Relaxed structures from a DFT study of an O vacancy near the interface of amorphous ZrO2 on amorphous SiO2

They can include metastable forms and reference structures, such as a clean host or a free molecule. Learned potentials proposed many of the starting structures, and made any amorphous part.

A periodic cell (O149Si35Zr40), relaxed in HSE06:
224
Lattice="11 0 0 0 11 0 0 0 24.5741" pbc="T T T"
O 7.042 3.697 0.119
Zr 8.02 7.391 0.133
Si 8.017 2.396 0.236
Zr 3.292 10.77 0.279
O 0.753 8.709 0.504
O 1.188 3.294 0.585
Zr 4.32 7.581 0.927
O 7.055 1.271 0.957
O 9.315 2.837 1.131
Zr 10.612 4.676 1.199
O 6.218 8.065 1.216
O 1.578 0.287 1.313
Zr 10.786 10.345 1.298
O 9.014 8.763 1.392
O 8.714 5.905 1.545
Zr 7.274 10.127 1.493
O 3.973 0.894 1.923
O 3.428 9.288 1.932
O 9.06 0.168 2.017
Zr 2.228 2.134 2.121
O 0.654 5.906 2.341
O 3.447 6.704 2.526
O 4.189 3.384 2.561
Zr 5.671 1.977 2.764
O 0.217 1.577 3.024
O 7.395 3.032 3.034
O 0.199 9.117 2.976
O 5.86 10.819 2.964
Zr 9.284 1.922 3.164
Zr 7.887 5.008 3.235
O 9.828 4.174 3.272
Zr 1.671 7.676 3.301
O 7.543 9.138 3.309
Zr 9.34 8.281 3.428
O 1.644 3.563 3.476
Zr 3.739 10.482 3.562
Zr 3.968 5.061 3.743
O 5.961 5.494 3.699
O 2.563 1.038 3.986
O 8.221 0.605 4.416
Zr 0.394 5.037 4.398
O 8.346 6.667 4.381
O 10.937 7.147 4.476
O 2.742 8.806 4.556
O 5.351 1.71 4.69
O 2.21 6.022 4.68
Zr 6.727 10.096 4.898
Zr 1.146 2.032 5.062
O 10.008 2.371 5.262
O 9.254 9.093 5.334
O 4.73 10.171 5.263
O 3.881 3.893 5.417
O 7.637 4.431 5.517
O 6.192 8.176 5.538
O 0.297 0.195 5.702
O 4.502 6.3 5.681
Zr 6.556 6.223 5.771
O 1.268 3.916 5.901
O 10.186 5.341 6.094
Zr 9.224 0.396 6.152
Zr 4.166 8.382 6.242
Zr 9.841 7.348 6.295
Zr 4.467 2.198 6.434
O 2.436 1.637 6.713
Zr 9.074 3.666 6.653
Zr 2.773 5.173 6.697
O 7.329 10.676 6.756
O 8.083 6.776 7.159
O 0.478 8.084 7.222
Zr 0.907 10.127 7.234
O 8.401 1.863 7.252
O 2.833 9.697 7.44
O 4.903 0.552 7.638
O 3.176 7.027 7.566
O 5.933 2.874 7.691
O 9.885 10.344 7.819
O 3.446 3.682 8.04
O 5.118 8.72 8
O 1.266 5.537 8.138
O 0.08 3.042 8.166
O 5.851 5.76 8.217
Zr 6.792 0.973 8.33
Zr 1.869 2.241 8.643
O 8.857 4.259 8.584
O 0.994 0.408 8.771
Zr 1.689 7.434 8.908
Zr 7.827 6.033 9.07
Zr 4.041 10.345 9.08
Zr 5.147 3.994 9.362
Zr 10.871 4.636 9.38
O 9.815 6.494 9.447
Zr 4.933 7.366 9.466
O 8.46 1.098 9.734
O 3.39 1.279 9.661
O 6.096 10.425 9.695
O 3.226 8.498 9.782
O 0.447 8.923 9.755
Zr 10.163 10.766 9.813
O 6.957 7.591 9.94
O 3.828 5.782 10.059
O 6.011 2.203 10.163
O 6.923 4.609 10.302
O 1.435 3.553 10.438
O 1.122 6.28 10.634
Zr 8.021 2.883 10.693
O 9.103 9.273 10.791
O 9.872 3.71 11.025
Zr 10.46 7.666 11.092
Zr 7.088 9.36 11.118
O 10.898 0.944 11.167
O 4.03 3.642 11.161
O 5.169 8.345 11.487
O 3.922 10.577 11.462
Zr 4.221 1.665 11.565
Zr 2.653 5.091 11.603
Zr 0.291 2.616 12.047
O 9 6.688 12.128
O 7.335 10.938 12.214
Si 4.262 9.326 12.426
O 2.401 1.871 12.534
O 7.933 2.427 12.575
O 0.424 7.866 12.784
O 5.492 1.628 13.055
O 3.56 5.977 13.136
Si 7.043 1.199 13.162
O 1.018 4.339 13.174
O 7.365 8.326 13.221
O 3.042 8.708 13.291
Si 8.444 7.125 13.551
O 5.293 9.827 13.611
O 0.314 1.841 13.899
Si 1.851 1.404 14.016
O 2.019 10.844 14.233
Si 0.127 7.612 14.34
O 9.615 4.198 14.446
O 7.73 5.944 14.385
Si 6.287 8.818 14.409
Si 4.391 6.163 14.509
O 9.527 7.846 14.531
Si 0.218 4.569 14.605
O 5.443 7.425 14.59
Si 2.396 9.355 14.642
O 7.492 0.812 14.664
O 5.085 4.71 14.759
O 0.44 6.137 14.878
O 2.746 2.166 15.102
O 1.061 8.627 15.164
Si 8.381 4.796 15.33
Si 7.527 10.632 15.756
O 7.185 3.839 15.902
O 3.503 6.409 15.865
O 3.441 9.352 15.883
O 0.628 3.833 15.98
Si 5.57 3.983 16.126
O 4.872 2.556 16.466
O 8.986 10.773 16.511
Si 3.344 2.039 16.592
O 9.082 5.454 16.625
O 6.447 10.975 16.902
O 0.134 1.391 16.982
O 3.134 0.554 17.158
Si 0.771 2.887 17.272
Si 4.207 6.309 17.325
O 5.054 4.918 17.365
Si 3.315 9.982 17.37
Si 9.855 0.599 17.621
O 2.367 2.89 17.567
O 5.338 7.442 17.58
Si 8.863 5.69 18.196
O 2.24 9.132 18.231
O 4.599 9.848 18.303
Si 6.098 10.364 18.337
O 9.005 1.751 18.42
O 3.111 6.579 18.478
O 7.573 6.561 18.455
O 0.027 3.403 18.621
O 6.999 9.076 18.728
O 10.128 6.491 18.76
Si 6.409 7.565 18.785
O 10.317 10.569 18.786
O 8.6 4.293 18.953
Si 9.566 3.046 19.236
Si 2.541 7.898 19.256
O 6.232 0.477 19.462
O 1.179 7.489 19.938
Si 10.632 7.19 20.111
O 5.824 7.185 20.242
Si 9.913 10.198 20.311
O 9.883 8.591 20.437
O 3.532 8.353 20.469
O 8.47 10.783 20.714
Si 7.042 0.505 20.838
O 9.591 2.83 20.855
O 7.141 2.067 21.164
O 10.425 6.157 21.345
Si 4.653 7.535 21.305
O 10.974 10.887 21.331
Si 8.338 2.848 21.89
O 3.926 6.213 21.884
O 6.204 10.786 22.002
O 7.798 4.324 22.25
O 5.34 8.4 22.511
Si 0.447 0.33 22.805
O 1.002 1.868 22.813
O 1.024 7.529 22.79
O 5.195 4.202 22.922
Si 10.651 6.613 22.883
O 2.584 4.095 22.996
Si 3.865 5.118 23.086
Si 6.072 9.701 23.164
O 1.738 10.287 23.153
O 8.588 2.083 23.311
Si 6.679 4.616 23.395
O 9.411 7.497 23.356
Si 1.587 8.688 23.728
Si 1.953 2.805 23.753
O 6.763 6.146 23.815
O 10.434 0.018 23.994
O 10.769 5.401 23.954
O 7.45 9.373 23.961
O 3.159 8.616 24.105
O 3.072 1.816 24.38
O 5.216 10.338 24.398
O 3.902 5.919 24.482

A periodic cell (O299Si70Zr80, charge +2), relaxed in HSE06:
449
Lattice="11 11 0 -11 11 0 0 0 24.5741" pbc="T T T"
Zr -2.975 7.378 0.099
O 7.003 14.71 0.065
Zr -2.987 18.412 0.094
Si -2.965 13.375 0.231
Si 7.975 13.408 0.178
O -3.926 14.69 0.153
Zr -7.727 10.773 0.283
Zr 3.305 10.784 0.256
O 0.805 8.685 0.524
O 0.713 19.723 0.457
O 1.178 3.294 0.58
O 1.174 14.32 0.601
Zr -6.685 7.6 0.95
Zr 4.324 7.58 0.919
O 7.036 12.283 0.934
O -3.92 12.255 0.975
O -1.711 2.848 1.059
Zr -0.411 4.683 1.149
O -1.662 13.816 1.118
O -4.775 8.014 1.241
O 6.215 8.105 1.177
Zr -0.387 15.7 1.185
Zr -0.194 10.317 1.297
O -9.421 11.287 1.315
O 1.581 11.286 1.335
Zr -0.222 21.352 1.271
O -1.982 8.725 1.411
O -1.984 19.774 1.359
O -2.297 5.861 1.472
Zr -3.717 10.102 1.515
Zr 7.284 10.149 1.47
O -2.287 16.936 1.531
O 3.474 9.314 1.885
O -7.028 11.887 1.918
O 3.978 11.907 1.904
O -7.639 9.267 1.972
O -1.907 11.143 2.044
O 9.06 11.188 1.988
Zr -8.764 13.15 2.105
Zr 2.236 13.155 2.11
O 0.624 5.917 2.33
O 0.648 16.934 2.336
O 3.438 6.722 2.534
O -6.801 14.374 2.54
O 4.185 14.383 2.551
O 3.444 17.711 2.552
Zr -5.312 12.969 2.738
Zr 5.669 12.984 2.751
O 0.192 20.127 2.945
O 0.214 1.621 3
O 0.203 9.105 2.993
O -5.145 10.81 2.967
O 5.857 10.831 2.951
O 0.242 12.635 3.046
O -3.591 14.026 3.038
O 7.387 14.044 2.993
Zr -1.727 1.946 3.116
O -1.196 4.18 3.231
Zr -3.146 5.018 3.166
Zr -1.707 12.92 3.152
Zr -3.113 16.014 3.203
Zr 1.638 7.646 3.282
O -3.456 9.143 3.336
O 7.553 9.155 3.279
O -1.169 15.188 3.253
Zr 1.686 18.715 3.294
Zr -1.663 19.273 3.381
O 1.661 3.589 3.462
Zr -1.66 8.287 3.455
Zr 3.73 10.499 3.522
O 1.698 14.614 3.483
Zr -7.268 10.493 3.562
Zr 3.959 5.055 3.714
O -5.073 5.486 3.682
Zr 3.921 16.043 3.743
O -5.042 16.475 3.681
O -8.431 12.062 3.976
O 2.583 12.067 3.989
O -2.679 6.65 4.332
Zr 0.36 5.029 4.379
O -2.773 11.605 4.43
O 8.204 11.63 4.374
Zr 0.392 16.068 4.376
O -2.663 17.671 4.357
O -0.082 7.131 4.495
O 2.731 8.821 4.52
O -0.055 18.185 4.465
O -8.302 8.842 4.598
O 2.185 6.015 4.676
O -5.633 12.691 4.673
O 5.357 12.733 4.69
O 2.199 17.045 4.704
Zr -4.284 10.113 4.902
Zr 6.726 10.1 4.866
Zr 1.133 2.05 5.021
Zr 1.149 13.057 5.05
O -1.014 2.407 5.243
O 4.719 10.188 5.233
O -6.283 10.175 5.265
O -0.999 13.379 5.258
O -1.754 20.114 5.296
O -1.743 9.062 5.374
O -7.122 14.872 5.396
O 3.845 14.901 5.445
O -3.413 4.419 5.481
O -4.817 8.189 5.535
O 6.167 8.169 5.457
O -3.365 15.442 5.515
O 4.481 6.303 5.614
O -10.718 11.213 5.591
Zr -4.462 6.232 5.709
O 0.288 11.219 5.693
Zr -4.448 17.217 5.747
O 4.49 17.302 5.706
O 1.254 3.91 5.893
O 1.227 14.927 5.915
O -0.832 16.381 6.044
O -0.836 5.32 6.089
Zr 4.141 8.388 6.122
Zr 9.221 11.422 6.097
Zr -6.848 8.382 6.248
Zr -1.781 11.428 6.168
Zr -1.163 7.329 6.333
Zr -1.154 18.394 6.258
Zr -6.541 13.158 6.396
Zr 4.454 13.201 6.416
Zr -1.998 3.685 6.617
Zr -1.905 14.694 6.616
Zr 2.766 5.144 6.652
O 7.336 10.676 6.73
O -8.586 12.594 6.691
O 2.425 12.625 6.73
Zr 2.731 16.191 6.718
O -3.662 10.688 6.766
O -2.943 6.715 7.143
Zr -10.041 10.165 7.106
O 0.489 8.098 7.223
Zr 0.898 10.155 7.221
O 8.373 12.869 7.215
O -2.894 17.848 7.177
O -2.578 12.893 7.292
O 0.436 19.147 7.285
O -8.146 9.7 7.408
O 2.795 9.608 7.506
O 3.264 6.996 7.572
O -6.103 11.54 7.637
O 4.895 11.546 7.64
O 3.151 18.027 7.608
O 9.963 10.424 7.75
O -5.073 13.826 7.667
O 5.911 13.87 7.687
O -1.097 10.355 7.836
O 5.142 8.777 7.855
O 3.436 3.645 8.013
O -5.892 8.733 7.999
O -5.115 16.689 8.023
O 1.279 5.569 8.084
O 3.406 14.705 8.07
O 1.161 16.602 8.148
O 0.118 3.003 8.214
O -5.174 5.74 8.267
Zr -4.205 11.953 8.329
Zr 6.795 11.968 8.297
O 0.104 14.05 8.257
O -2.065 15.384 8.508
Zr 1.903 2.21 8.63
O -2.144 4.22 8.602
O -9.903 11.334 8.743
Zr 1.873 13.239 8.661
O 1.012 11.392 8.792
Zr 1.708 7.468 8.87
Zr -3.207 17.014 9.038
Zr 1.652 18.465 8.977
Zr -3.183 6.027 9.088
Zr 4.88 7.246 9.086
Zr -6.971 10.348 9.075
Zr 4.065 10.322 9.061
O -1.159 6.505 9.325
Zr -5.84 14.891 9.331
Zr -0.11 4.628 9.354
Zr -6.097 7.355 9.436
Zr 5.138 15.001 9.36
Zr -0.129 15.668 9.453
O -4.91 10.431 9.712
O 6.115 10.368 9.695
Zr 10.228 10.845 9.733
O 8.465 12.118 9.683
O -7.582 12.303 9.682
O 3.403 12.256 9.692
O 3.393 8.427 9.838
O -7.81 8.528 9.775
O 0.49 8.903 9.793
Zr -0.805 10.752 9.839
O -2.534 12.047 9.769
O -1.386 17.445 9.841
O -4.052 7.612 9.882
O 0.407 19.914 9.923
O 3.881 5.712 9.982
O 6.704 7.497 9.981
O 3.774 16.809 10.089
O -4.969 13.155 10.16
O 6.015 13.193 10.161
O -4.064 15.545 10.212
O -4.078 4.595 10.309
O 1.446 3.571 10.489
O 1.139 6.267 10.527
O 9.037 9.372 10.507
O 1.43 14.582 10.493
Zr 8.078 13.9 10.618
Zr -2.995 13.8 10.74
O 1.063 17.3 10.664
O -1.881 9.242 10.792
O -1.103 3.74 11.031
Zr -0.571 7.594 11.032
Zr 7.144 9.276 11.041
O -0.076 1.002 11.128
Zr -3.909 9.341 11.097
O -6.925 14.606 11.134
O -1.167 14.687 11.051
O -0.094 11.948 11.196
O 4.041 14.662 11.172
Zr -0.685 18.79 11.182
Zr 2.669 5.06 11.447
O -5.868 8.319 11.4
O -7.112 10.565 11.45
O 4.017 10.57 11.454
Zr 4.263 12.713 11.545
Zr -6.81 12.641 11.611
Zr 2.616 16.106 11.632
O -2.129 6.541 11.885
Zr 0.281 2.636 12.141
Zr 0.288 13.632 12.069
O 5.423 8.446 12.309
O -3.629 10.827 12.332
Si -6.781 9.27 12.352
O 7.289 10.668 12.416
O -2.524 18.781 12.402
O 2.434 12.872 12.543
O 8.062 13.222 12.463
Si 4.114 9.508 12.613
O -8.592 12.959 12.608
O -3.095 13.355 12.608
O 0.364 7.472 12.738
O 0.255 18.712 12.883
O 5.574 12.571 13.032
O -3.773 8.089 13.06
O 2.78 8.767 13.139
Si 7.1 12.1 13.106
O -5.515 12.525 13.064
O 3.282 5.794 13.174
O -8.003 8.636 13.207
Si -3.96 12.12 13.228
O 1.04 15.378 13.184
O 3.51 16.868 13.239
Si -2.692 6.874 13.339
O 0.807 4.253 13.389
O -5.743 9.678 13.564
O 0.342 12.921 13.933
O 0.321 1.711 13.952
Si 5.708 8.512 14.011
Si 1.871 12.451 14.031
Si -2.651 18.602 14.008
O 4.87 9.905 14.05
O -8.846 10.832 14.149
Si -9.116 12.394 14.074
O -3.331 5.642 14.169
O 1.946 10.884 14.24
Si -0.038 7.444 14.288
O -1.642 7.596 14.333
Si -4.786 8.593 14.275
O -1.334 15.227 14.394
O -3.117 17.109 14.408
Si 4.111 5.879 14.538
O 5.128 7.146 14.538
O 7.211 8.67 14.509
Si 2.106 9.338 14.535
Si 0.154 18.607 14.477
O -5.577 7.239 14.596
Si -8.525 9.34 14.585
Si 0.264 15.571 14.633
Si 4.348 17.008 14.605
O 7.615 11.9 14.677
O -6.043 15.513 14.703
O -3.543 11.856 14.76
O -1.403 4.088 14.9
Si 0.185 4.529 14.867
O 0.696 8.71 14.944
O 5.021 15.55 14.877
O -1.363 19.047 14.863
O 0.454 17.132 14.994
O 0.354 6.12 15.1
O 2.811 13.161 15.112
O -8.239 13.108 15.211
O 1.163 19.635 15.167
Si -2.539 15.866 15.283
Si -2.736 4.821 15.448
O -3.874 9.298 15.401
O 3.079 9.099 15.785
O -7.47 9.354 15.807
O -3.768 14.92 15.764
Si -3.355 10.77 15.918
O 3.329 6.123 15.95
Si 8.217 11.342 15.971
O 0.693 14.824 15.997
O 3.562 17.344 16
O 7.152 14.783 16.054
Si -5.365 14.919 16.054
O 0.768 3.864 16.228
Si 5.529 14.847 16.25
O 9.735 11.366 16.33
O -5.916 13.433 16.369
O -1.841 10.864 16.494
O 4.928 13.361 16.54
O -2.324 5.838 16.639
Si 3.358 12.934 16.613
Si -7.449 13 16.616
O -1.806 16.384 16.619
O 0.242 12.418 17.046
Si 3.426 9.879 17.139
O 7.364 10.808 17.132
O 3.053 11.433 17.085
O -4.288 11.133 17.177
O -7.609 11.534 17.238
Si -7.539 9.938 17.314
O 5.019 9.923 17.317
Si 0.849 13.915 17.316
O -5.894 15.821 17.313
O 0.779 1.452 17.376
Si 4.101 6.103 17.383
Si 4.321 17.219 17.437
Si 1.188 3.037 17.536
O 4.962 15.722 17.498
O 2.799 3.033 17.634
O -5.364 7.148 17.62
O 2.447 13.844 17.596
O 5.122 7.326 17.725
Si -1.039 11.643 17.672
Si -0.583 0.739 17.797
O -6.202 9.588 18.097
Si -2.067 5.818 18.23
O -8.658 9.178 18.201
Si 6.283 10.225 18.204
Si -2.151 16.676 18.157
O -3.539 17.441 18.198
O 2.667 9.085 18.299
Si -4.796 10.262 18.415
O -1.522 1.818 18.547
O -1.905 12.79 18.455
O 3.003 6.358 18.554
O -0.729 6.613 18.647
O 3.276 17.658 18.577
O -2.038 4.296 18.734
O 0.099 14.463 18.653
Si 6.331 7.359 18.801
O 6.87 8.883 18.845
O -3.863 8.986 18.765
O -0.64 10.584 18.826
O -0.993 17.599 18.753
O -0.495 21.46 18.756
O 0.453 3.507 18.911
Si -4.474 7.488 18.928
O -3.262 6.474 19.041
O -2.353 15.318 18.988
Si -1.085 3.179 19.342
Si 2.681 7.802 19.278
Si -1.362 14.089 19.273
Si 2.583 18.961 19.263
O 6.109 11.317 19.358
O -4.954 11.228 19.675
O 1.175 18.488 19.8
O 1.251 7.672 19.942
Si -0.283 7.263 20.059
Si -0.355 18.199 20.089
O 5.94 6.893 20.301
O -5.268 7.272 20.308
Si -1.092 10.21 20.336
Si 9.954 10.184 20.275
O 3.747 8.228 20.427
O -1.099 8.605 20.45
O 8.461 10.747 20.431
O -7.545 8.468 20.546
O -1.064 19.6 20.5
O -2.558 10.761 20.716
Si 7.046 11.467 20.674
O -1.331 2.994 20.933
Si -3.979 11.487 20.914
O 7.242 13.036 20.919
O -1.364 13.867 20.89
O -3.818 13.074 21.057
O -0.491 6.181 21.261
Si 4.798 7.411 21.338
O 10.909 10.967 21.32
O -0.527 17.144 21.308
Si -6.418 7.634 21.366
O -0.049 10.909 21.363
Si -2.695 2.858 21.812
O 6.306 10.799 21.925
Si -2.662 13.845 21.869
O 3.852 17.315 21.949
O 3.975 6.181 21.965
O -3.312 4.301 22.16
O -4.722 10.943 22.23
O -3.218 15.308 22.259
O 5.475 8.376 22.465
O -5.691 8.511 22.541
O 0.998 1.887 22.795
Si -0.332 6.607 22.823
O 1.03 7.54 22.779
Si 0.442 11.337 22.829
Si -10.571 11.359 22.794
O 0.987 12.877 22.839
Si -0.343 17.615 22.849
O 1.02 18.548 22.753
O 5.128 15.248 22.895
O 2.585 4.091 23.008
O -5.801 15.144 22.991
O 2.537 15.139 23.013
Si 3.882 5.077 23.149
Si 6.117 9.732 23.101
O -9.288 10.303 23.12
Si 3.812 16.171 23.105
O 1.739 10.292 23.173
O 8.482 13.07 23.232
Si -4.374 4.633 23.343
O -1.59 7.463 23.308
Si -4.923 9.745 23.256
O -2.447 13.058 23.288
O -1.61 18.479 23.3
Si -4.315 15.591 23.425
Si 1.612 8.678 23.726
Si 1.572 19.706 23.699
Si 1.943 2.807 23.75
O -4.245 6.163 23.758
Si 1.933 13.834 23.764
O -4.248 17.127 23.834
O -0.22 5.388 23.896
O -0.224 16.42 23.939
O -3.535 9.362 24.006
O 7.468 9.423 23.954
O -0.569 11.007 24.015
O 10.417 11.061 23.983
O -7.862 8.646 24.114
O 3.192 8.597 24.067
O 5.191 10.398 24.259
O -7.94 12.811 24.379
O 3.052 12.852 24.403
O 3.906 5.874 24.547
O -5.767 10.29 24.545
O 3.882 16.939 24.521
